Relaxed structures: CaSn3Se2S2

In CaSn3Se2S2, every Sn atom was replaced by Ge or Pb. Each began in the structure of CaSn3Se2S2, and the atoms and the lattice relaxed within its symmetry.

CaGe3Se2S2 (P4/mmm), held on the lattice of CaSn3Se2S2, relaxed in PBEsol:
{"group": "P4/mmm", "cell": {"a": 5.833, "c": 5.838}, "sites": [["Ca", "1d", 0.5, 0.5, 0.5], ["Ge", "1b", 0, 0, 0.5], ["Ge", "2f", 0, 0.5, 0], ["S", "1a", 0, 0, 0], ["S", "1c", 0.5, 0.5, 0], ["Se", "2e", 0, 0.5, 0.5]]}
